Relaxed structures from a DFT study of Br on Te's site at the intrinsic stacking fault on (111) in CdTe (F-43m)

They can include metastable forms and reference structures, such as a clean host or a free molecule. Learned potentials proposed many of the starting structures, and made any amorphous part.

A guest at one site (BrCd60Te59, charge +1), relaxed in r2SCAN:
120
Lattice="13.9106 -8.0313 0 0 16.0625 0 0 0 18.9464" pbc="T T T"
Cd 11.594 -4.017 0.006
Cd 4.64 -0.002 0.004
Cd 2.318 4.021 0.004
Cd 6.952 4.014 0.006
Cd 13.906 8.029 0.004
Cd 2.318 12.05 0.005
Te 11.598 -4.019 2.846
Te 0.001 0.001 2.847
Te 4.635 0.001 2.847
Te 9.276 0.001 2.821
Te 13.908 0.003 2.821
Te 2.318 4.014 2.847
Te 6.948 4.012 2.846
Te 11.59 4.013 2.821
Te 4.638 8.034 2.821
Te 9.27 8.032 2.821
Te 6.956 12.044 2.821
Te 2.318 12.055 2.846
Cd 2.318 -1.334 3.789
Cd 6.963 -1.343 3.754
Cd 11.593 -1.335 3.765
Cd 0.003 2.675 3.789
Cd 4.633 2.675 3.789
Cd 9.275 2.674 3.765
Cd 13.907 2.677 3.765
Cd 2.318 6.703 3.754
Cd 6.953 6.696 3.765
Cd 11.583 6.688 3.754
Cd 4.64 10.709 3.765
Cd 9.271 10.706 3.765
Te 6.97 -1.347 6.6
Te 11.59 -1.334 6.61
Te 9.278 2.676 6.61
Te 13.907 2.674 6.61
Te 2.318 6.711 6.6
Te 6.956 6.698 6.61
Te 11.576 6.684 6.6
Te 4.64 10.705 6.61
Te 9.268 10.707 6.61
Te 13.895 -5.345 6.654
Te 4.651 2.686 6.654
Te 2.318 14.707 6.654
Cd 2.317 1.339 7.422
Cd 4.667 -2.689 7.545
Cd 6.98 1.318 7.545
Cd 13.879 5.343 7.545
Cd 0.005 5.387 7.545
Cd 4.631 5.387 7.545
Cd 11.566 9.349 7.545
Cd 9.284 -2.683 7.563
Cd 11.592 1.339 7.568
Cd 9.262 5.348 7.563
Cd 2.318 9.383 7.563
Cd 6.955 9.37 7.568
Te 9.29 -2.686 10.408
Te 4.659 -2.649 10.396
Br 2.318 1.339 10.419
Te 6.942 1.305 10.395
Te 11.592 1.339 10.413
Te 9.256 5.345 10.408
Te 0.034 5.36 10.396
Te 4.601 5.36 10.395
Te 13.887 5.382 10.396
Te 11.604 9.336 10.396
Te 2.318 9.389 10.408
Te 6.955 9.37 10.413
Cd 13.784 -5.282 11.407
Cd 6.989 -1.358 11.402
Cd 11.604 -1.342 11.363
Cd 9.263 2.668 11.363
Cd 13.907 2.691 11.363
Cd 4.763 2.751 11.408
Cd 2.318 6.733 11.402
Cd 6.942 6.689 11.363
Cd 11.557 6.673 11.402
Cd 4.639 10.722 11.363
Cd 9.283 10.7 11.363
Cd 2.318 14.58 11.407
Te 9.278 -5.357 14.202
Te 2.318 -1.323 14.209
Te 6.963 -1.343 14.228
Te 11.597 -1.341 14.202
Te 0.013 2.67 14.209
Te 4.622 2.669 14.21
Te 9.268 2.674 14.202
Te 2.318 6.703 14.228
Te 6.949 6.69 14.202
Te 11.583 6.688 14.228
Te -0.001 10.715 14.202
Te 4.636 10.715 14.202
Cd 11.591 1.339 15.147
Cd 6.955 9.37 15.147
Cd 4.642 -2.681 15.163
Cd 9.288 -2.686 15.165
Cd 2.317 1.338 15.189
Cd 6.961 1.336 15.163
Cd 9.258 5.346 15.165
Cd -0.001 5.362 15.163
Cd 4.637 5.362 15.163
Cd 13.904 5.35 15.163
Cd 2.318 9.388 15.165
Cd 11.585 9.367 15.163
Te 11.596 -6.691 17.997
Te 4.632 -2.674 17.997
Te 9.279 -2.68 17.998
Te 2.318 1.339 18.011
Te 6.95 1.341 17.997
Te 11.592 1.339 17.982
Te 0 5.35 17.997
Te 4.636 5.35 17.997
Te 9.267 5.351 17.998
Te 2.318 9.377 17.998
Te 6.955 9.37 17.982
Te 0.003 13.389 17.997
Cd 9.275 0.001 18.928
Cd 13.908 0.002 18.928
Cd 11.591 4.014 18.928
Cd 4.638 8.033 18.928
Cd 9.271 8.032 18.928
Cd 6.955 12.045 18.928

A guest at one site (BrCd60Te59, charge +1), relaxed in r2SCAN:
120
Lattice="13.9106 -8.0313 0 0 16.0625 0 0 0 18.9464" pbc="T T T"
Cd 11.575 -4.013 0.005
Cd 4.636 -0.03 0.013
Cd 13.899 0.013 0.005
Cd 2.292 4.03 0.013
Cd 6.98 4.031 0.013
Cd 11.608 4.018 0.005
Cd 9.283 8.044 0.005
Cd 2.311 12.032 0.005
Cd 6.961 12.032 0.005
Te 6.955 -4.017 2.838
Te 11.59 -4.016 2.838
Te 0.007 0.004 2.82
Te 4.636 0.001 2.842
Te 9.265 0.004 2.821
Te 2.319 4.015 2.842
Te 6.954 4.015 2.842
Te 11.593 4.016 2.838
Te -0.001 8.033 2.838
Te 4.636 8.023 2.821
Te 9.274 8.033 2.838
Te 2.317 12.046 2.838
Cd 9.273 -5.354 3.781
Cd 13.907 -5.356 3.781
Cd 6.958 -1.339 3.781
Cd 11.585 -1.335 3.767
Cd 4.636 2.677 3.786
Cd 9.275 2.675 3.781
Cd 2.318 6.696 3.781
Cd 6.954 6.696 3.781
Cd 11.599 6.697 3.767
Cd -0.001 10.708 3.781
Cd 4.636 10.701 3.767
Cd 2.314 14.723 3.781
Te 9.273 -5.354 6.619
Te 2.317 -1.334 6.623
Te 6.955 -1.334 6.623
Te 11.585 -1.335 6.607
Te 0.003 2.674 6.623
Te 4.636 2.677 6.634
Te 9.269 2.674 6.623
Te 2.322 6.691 6.623
Te 6.95 6.691 6.623
Te 11.598 6.696 6.607
Te -0.001 10.708 6.619
Te 4.636 10.701 6.607
Cd 13.903 -2.673 7.543
Cd 9.28 5.358 7.544
Cd 4.636 13.377 7.544
Cd 9.274 -2.678 7.558
Cd 2.319 1.34 7.575
Cd 6.954 1.339 7.576
Cd 11.593 1.338 7.558
Cd 4.636 5.353 7.575
Cd 13.909 5.353 7.559
Cd 2.318 9.371 7.559
Cd 6.955 9.371 7.558
Cd 11.59 9.369 7.559
Te 9.274 -2.679 10.407
Te 13.894 -2.668 10.394
Te 2.302 1.329 10.445
Te 6.968 1.331 10.446
Te 11.594 1.338 10.407
Te 4.636 5.371 10.445
Te 9.288 5.363 10.395
Te 13.908 5.352 10.407
Te 2.316 9.373 10.407
Te 6.955 9.372 10.407
Te 11.588 9.37 10.407
Te 4.636 13.368 10.395
Cd 4.634 2.677 11.215
Cd 13.886 -5.333 11.341
Cd 6.948 -1.369 11.341
Cd 9.296 2.698 11.341
Cd 2.288 6.703 11.34
Cd 6.984 6.703 11.342
Cd 2.324 14.693 11.342
Cd 9.272 -5.354 11.357
Cd 11.582 -1.333 11.362
Cd 13.909 2.677 11.358
Cd 11.6 6.698 11.361
Cd 4.636 10.698 11.362
Te 9.273 -5.354 14.204
Te 2.35 -1.344 14.192
Te 6.921 -1.347 14.191
Te 11.573 -1.328 14.206
Te 0.009 2.709 14.191
Br 4.635 2.677 14.204
Te 9.262 2.71 14.191
Te 2.294 6.668 14.19
Te 6.976 6.668 14.192
Te 11.608 6.702 14.206
Te -0.001 10.709 14.204
Te 4.636 10.689 14.206
Cd 11.597 -6.683 15.157
Cd 9.262 -2.677 15.157
Cd 13.876 -2.659 15.188
Cd 2.194 1.27 15.195
Cd 7.083 1.263 15.197
Cd 11.585 1.349 15.156
Cd 9.305 5.374 15.189
Cd 4.634 5.501 15.196
Cd 2.312 9.361 15.157
Cd 6.96 9.36 15.156
Cd 4.634 13.348 15.189
Cd 0.01 13.386 15.156
Te 11.6 -6.684 17.991
Te 9.261 -2.673 17.991
Te 13.894 -2.668 18.011
Te 11.582 1.347 17.99
Te 2.345 1.355 17.993
Te 6.927 1.355 17.994
Te 4.636 5.323 17.993
Te 9.288 5.363 18.011
Te 2.315 9.359 17.991
Te 6.957 9.358 17.991
Te 0.01 13.389 17.991
Te 4.636 13.368 18.012
Cd 0.006 0.004 18.932
Cd 9.266 0.004 18.933
Cd 4.636 8.024 18.932

A guest at one site (BrCd60Te59, charge +1), relaxed in r2SCAN:
120
Lattice="13.9106 -8.0313 0 0 16.0625 0 0 0 18.9464" pbc="T T T"
Cd 4.636 0.003 -0.001
Cd 2.32 4.015 -0.001
Cd 6.953 4.015 -0.001
Te 6.958 -4.018 2.825
Te 11.588 -4.017 2.825
Te 9.288 -0.008 2.818
Te 11.595 4.015 2.825
Te -0.001 8.036 2.825
Te 4.636 8.049 2.818
Te 9.274 8.035 2.825
Te 13.895 8.023 2.818
Te 2.315 12.045 2.825
Te 4.636 -0.015 2.861
Te 2.304 4.024 2.861
Te 6.968 4.024 2.861
Cd 4.636 2.678 3.628
Cd 9.273 -5.354 3.777
Cd 13.887 -5.375 3.754
Cd 6.984 -1.348 3.754
Cd 11.605 -1.346 3.774
Cd 9.296 2.657 3.754
Cd 2.325 6.724 3.754
Cd 6.948 6.723 3.754
Cd 11.579 6.686 3.774
Cd 0 10.709 3.777
Cd 4.636 10.724 3.774
Cd 2.288 14.715 3.754
Te 9.273 -5.354 6.618
Te 2.346 -1.341 6.6
Te 6.927 -1.341 6.6
Te 11.578 -1.331 6.614
Te 0.011 2.704 6.6
Br 4.636 2.678 6.624
Te 9.262 2.704 6.6
Te 2.302 6.67 6.6
Te 6.971 6.67 6.6
Te 11.605 6.701 6.614
Te 0 10.709 6.618
Te 4.636 10.694 6.614
Cd 11.599 -6.686 7.57
Cd 9.264 -2.674 7.57
Cd 13.882 -2.66 7.597
Cd 2.192 1.266 7.619
Cd 7.081 1.266 7.619
Cd 11.584 1.346 7.57
Cd 9.302 5.371 7.597
Cd 4.636 5.497 7.618
Cd 2.316 9.36 7.57
Cd 6.957 9.36 7.57
Cd 0.009 13.389 7.57
Cd 4.636 13.353 7.597
Te 11.596 -6.692 10.409
Te 9.271 -2.674 10.409
Te 13.907 -2.675 10.424
Te 2.332 1.347 10.419
Te 6.941 1.347 10.419
Te 11.588 1.339 10.409
Te 4.636 5.339 10.418
Te 9.277 5.356 10.424
Te 2.319 9.367 10.409
Te 6.954 9.367 10.409
Te 0.002 13.389 10.409
Te 4.636 13.382 10.424
Cd 9.273 -5.354 11.36
Cd 13.902 -5.351 11.372
Cd 6.956 -1.347 11.372
Cd 11.585 -1.334 11.373
Cd 4.636 2.678 11.403
Cd 9.282 2.681 11.372
Cd 2.311 6.699 11.372
Cd 6.962 6.699 11.372
Cd 11.599 6.697 11.373
Cd 0 10.709 11.36
Cd 4.636 10.7 11.373
Cd 2.317 14.715 11.372
Te 9.273 -5.354 14.199
Te 2.317 -1.334 14.21
Te 6.956 -1.334 14.21
Te 11.596 -1.341 14.211
Te 0.003 2.675 14.21
Te 4.637 2.677 14.228
Te 9.27 2.675 14.21
Te 2.322 6.692 14.21
Te 6.951 6.692 14.21
Te 11.587 6.69 14.211
Te 0 10.709 14.199
Te 4.637 10.714 14.211
Cd 9.276 -2.679 15.147
Cd 11.595 1.338 15.147
Cd 13.908 5.352 15.147
Cd 2.317 9.373 15.147
Cd 6.956 9.373 15.147
Cd 11.589 9.37 15.147
Cd 4.637 -2.671 15.157
Cd 2.314 1.336 15.166
Cd 6.959 1.336 15.166
Cd 0.004 5.352 15.157
Cd 4.637 5.359 15.166
Cd 9.269 5.352 15.157
Te 11.589 -6.692 17.986
Te 4.637 -2.67 18
Te 9.275 -2.68 17.986
Te 2.319 1.339 18.007
Te 6.954 1.339 18.007
Te 11.595 1.339 17.986
Te 0.006 5.351 18
Te 4.637 5.354 18.007
Te 9.267 5.351 18
Te 13.909 5.352 17.986
Te 2.316 9.373 17.986
Te 6.957 9.373 17.986
Cd 6.957 -4.015 18.927
Cd 11.592 -4.017 18.927
Cd 9.281 -0.004 18.919
Cd 11.592 4.014 18.927
Cd 0.001 8.033 18.927
Cd 4.636 8.041 18.919
Cd 9.272 8.033 18.927
Cd 13.902 8.027 18.919
Cd 2.317 12.048 18.927

A guest at one site (BrCd60Te59, charge +1), relaxed in r2SCAN:
120
Lattice="13.9106 -8.0313 0 0 16.0625 0 0 0 18.9464" pbc="T T T"
Cd 11.562 -4 0.019
Cd 4.763 -0.075 0.044
Cd 6.981 4.032 0.019
Cd 2.315 4.161 0.043
Cd 9.278 8.039 -0.002
Cd 13.79 7.963 0.041
Cd 2.316 12.014 0.019
Te 11.576 -4.007 2.843
Te 0.027 0.016 2.836
Te 4.608 0.016 2.838
Te 9.263 0.008 2.83
Te 13.908 -0.012 2.831
Te 2.317 3.984 2.837
Te 6.969 4.024 2.843
Te 11.603 4.02 2.831
Te 4.638 8.019 2.83
Te 9.283 8.039 2.831
Te 2.318 12.029 2.844
Te 6.943 12.052 2.831
Cd 13.882 -5.339 3.798
Cd 6.948 -1.335 3.777
Cd 11.581 -1.327 3.787
Cd 4.664 2.694 3.798
Cd 9.288 2.68 3.787
Cd 13.905 2.663 3.787
Cd 2.317 6.686 3.776
Cd 6.965 6.704 3.787
Cd 11.598 6.697 3.776
Cd 4.641 10.693 3.787
Cd 9.258 10.712 3.787
Cd 2.317 14.692 3.798
Te 9.271 -5.353 6.621
Te 2.318 -1.339 6.627
Te 6.946 -1.334 6.613
Te 11.59 -1.337 6.62
Te 0 2.677 6.627
Te 4.636 2.677 6.626
Te 9.276 2.678 6.621
Te 2.318 6.683 6.612
Te 6.957 6.694 6.621
Te 11.601 6.698 6.612
Te -0.001 10.706 6.621
Te 4.637 10.706 6.621
Cd 11.588 -6.691 7.572
Cd 9.268 -2.674 7.559
Cd 13.907 -2.674 7.571
Cd 2.318 1.338 7.573
Cd 6.959 1.34 7.571
Cd 11.592 1.339 7.57
Cd 4.64 5.356 7.571
Cd 9.279 5.358 7.558
Cd 2.318 9.363 7.558
Cd 6.955 9.37 7.571
Cd -0.001 13.381 7.572
Cd 4.637 13.381 7.572
Te 11.594 -6.69 10.418
Te 9.272 -2.677 10.403
Te 13.908 -2.681 10.417
Te 2.318 1.338 10.424
Te 6.952 1.342 10.417
Te 11.592 1.339 10.413
Te 4.638 5.35 10.417
Te 9.274 5.354 10.403
Te 2.318 9.368 10.403
Te 6.955 9.369 10.413
Te 0.003 13.386 10.418
Te 4.632 13.386 10.418
Cd 6.956 -1.34 11.345
Cd 2.317 6.695 11.345
Cd 11.589 6.691 11.346
Cd 9.271 -5.351 11.353
Cd 2.318 -1.337 11.366
Cd 11.587 -1.338 11.352
Cd 0 2.676 11.365
Cd 4.635 2.676 11.366
Cd 9.275 2.68 11.352
Cd 6.958 6.693 11.352
Cd 0.001 10.704 11.353
Cd 4.635 10.704 11.353
Te 13.894 -5.345 14.232
Te 6.967 -1.346 14.195
Te 11.588 -1.336 14.202
Te 4.648 2.684 14.233
Te 9.276 2.678 14.202
Te 13.908 2.673 14.202
Te 2.317 6.707 14.195
Te 6.957 6.695 14.202
Te 11.579 6.686 14.196
Te 4.637 10.704 14.202
Te 9.269 10.709 14.202
Te 2.317 14.707 14.233
Cd 2.315 1.338 14.998
Cd 4.664 -2.687 15.131
Cd 6.976 1.32 15.13
Cd 13.882 5.344 15.132
Cd 0.003 5.384 15.131
Cd 4.631 5.382 15.131
Cd 11.569 9.352 15.132
Cd 9.282 -2.683 15.153
Cd 11.591 1.339 15.151
Cd 9.263 5.349 15.153
Cd 2.317 9.381 15.153
Cd 6.954 9.369 15.151
Te 11.602 -6.667 17.977
Te 9.257 -2.668 17.993
Te 13.891 -2.699 17.976
Br 2.316 1.338 17.992
Te 11.591 1.339 17.992
Te 6.942 1.365 17.976
Te 4.651 5.331 17.976
Te 9.287 5.362 17.993
Te 2.317 9.352 17.992
Te 6.955 9.369 17.992
Te 0.026 13.383 17.977
Te 4.608 13.38 17.976
Cd 9.267 0.009 18.943
Cd 13.905 -0.008 18.944
Cd 11.601 4.017 18.944
Cd 4.64 8.022 18.944
Cd 6.945 12.047 18.944

A guest at one site (BrCd60Te59, charge +1), relaxed in r2SCAN:
120
Lattice="13.9106 -8.0313 0 0 16.0625 0 0 0 18.9464" pbc="T T T"
Br 13.909 -8.031 2.835
Te 6.94 -4.006 2.829
Te 11.574 -4.036 2.814
Te 4.625 0.026 2.814
Te 9.273 0.001 2.831
Te 2.332 3.994 2.815
Te 6.968 4.024 2.828
Te 11.618 4.015 2.815
Te -0.001 8.016 2.829
Te 4.637 8.031 2.831
Te 9.284 8.057 2.815
Te 2.291 12.044 2.814
Cd 9.245 -5.338 3.801
Cd 13.908 -5.21 3.829
Cd 2.447 -1.414 3.833
Cd 6.949 -1.33 3.781
Cd 11.588 -1.345 3.782
Cd 13.909 2.647 3.801
Cd 4.663 2.694 3.801
Cd 9.282 2.68 3.782
Cd 11.471 6.626 3.827
Cd 2.321 6.685 3.781
Cd 6.96 6.7 3.782
Cd 4.627 10.709 3.782
Te 9.26 -5.346 6.626
Te 11.589 -1.351 6.616
Te 2.29 -1.322 6.626
Te 6.945 -1.33 6.615
Te -0.001 2.645 6.624
Te 4.65 2.686 6.626
Te 9.285 2.682 6.616
Te 2.32 6.681 6.615
Te 6.965 6.702 6.616
Te 11.619 6.709 6.623
Te -0.001 10.693 6.626
Te 4.624 10.713 6.616
Cd 11.564 -6.677 7.591
Cd 4.631 -2.674 7.567
Cd 9.261 -2.667 7.576
Cd 6.969 1.344 7.577
Cd 11.589 1.324 7.576
Cd 2.346 1.356 7.589
Cd 0 5.348 7.566
Cd 13.909 5.323 7.59
Cd 4.648 5.364 7.576
Cd 9.28 5.358 7.566
Cd 2.32 9.355 7.577
Cd 6.941 9.376 7.576
Te 11.591 -6.692 10.424
Te 4.629 -2.673 10.406
Te 9.27 -2.678 10.414
Te 2.318 1.339 10.423
Te 6.955 1.342 10.414
Te 11.594 1.337 10.414
Te -0.001 5.346 10.406
Te 4.639 5.353 10.414
Te 9.28 5.359 10.406
Te 2.315 9.368 10.415
Te 6.954 9.374 10.414
Te -0.001 13.385 10.423
Cd 9.27 -5.352 11.371
Cd 2.317 -1.338 11.373
Cd 6.952 -1.337 11.355
Cd 11.592 -1.342 11.355
Cd 0 2.677 11.372
Cd 4.639 2.679 11.371
Cd 9.276 2.679 11.355
Cd 2.318 6.689 11.355
Cd 6.958 6.694 11.355
Cd 11.592 6.693 11.373
Cd -0.001 10.706 11.371
Cd 4.633 10.71 11.356
Te 9.279 -5.357 14.217
Te 2.317 -1.338 14.219
Te 6.956 -1.339 14.199
Te 11.591 -1.337 14.199
Te -0.001 2.677 14.219
Te 4.63 2.674 14.217
Te 9.272 2.676 14.2
Te 2.318 6.695 14.199
Te 6.953 6.692 14.199
Te 11.592 6.693 14.219
Te 0 10.715 14.217
Te 4.637 10.707 14.2
Cd 4.643 -2.681 15.135
Cd 9.274 -2.674 15.141
Cd 6.956 1.337 15.141
Cd 11.589 1.339 15.141
Cd -0.001 5.362 15.136
Cd 4.635 5.357 15.141
Cd 9.267 5.351 15.136
Cd 2.321 9.37 15.142
Cd 6.953 9.368 15.141
Cd 11.595 -6.694 15.158
Cd 2.314 1.337 15.159
Cd -0.001 13.389 15.159
Te 11.578 -6.684 18.021
Te 4.651 -2.685 17.98
Te 9.272 -2.673 17.986
Te 2.33 1.346 18.021
Te 6.957 1.338 17.986
Te 11.589 1.337 17.986
Te 9.259 5.346 17.981
Te -0.001 5.371 17.98
Te 4.637 5.358 17.986
Te 2.32 9.368 17.987
Te 6.951 9.369 17.986
Te -0.001 13.371 18.022
Cd 13.909 -8.03 18.792
Cd 6.967 -4.023 18.936
Cd 11.597 -3.986 18.916
Cd 4.658 -0.02 18.916
Cd 9.273 0.001 18.937
Cd 2.312 4.045 18.917
Cd 6.943 4.009 18.935
Cd 11.564 4.007 18.917
Cd -0.001 8.045 18.935
Cd 4.636 8.032 18.937
Cd 9.251 8.012 18.917
Cd 2.346 12.039 18.915
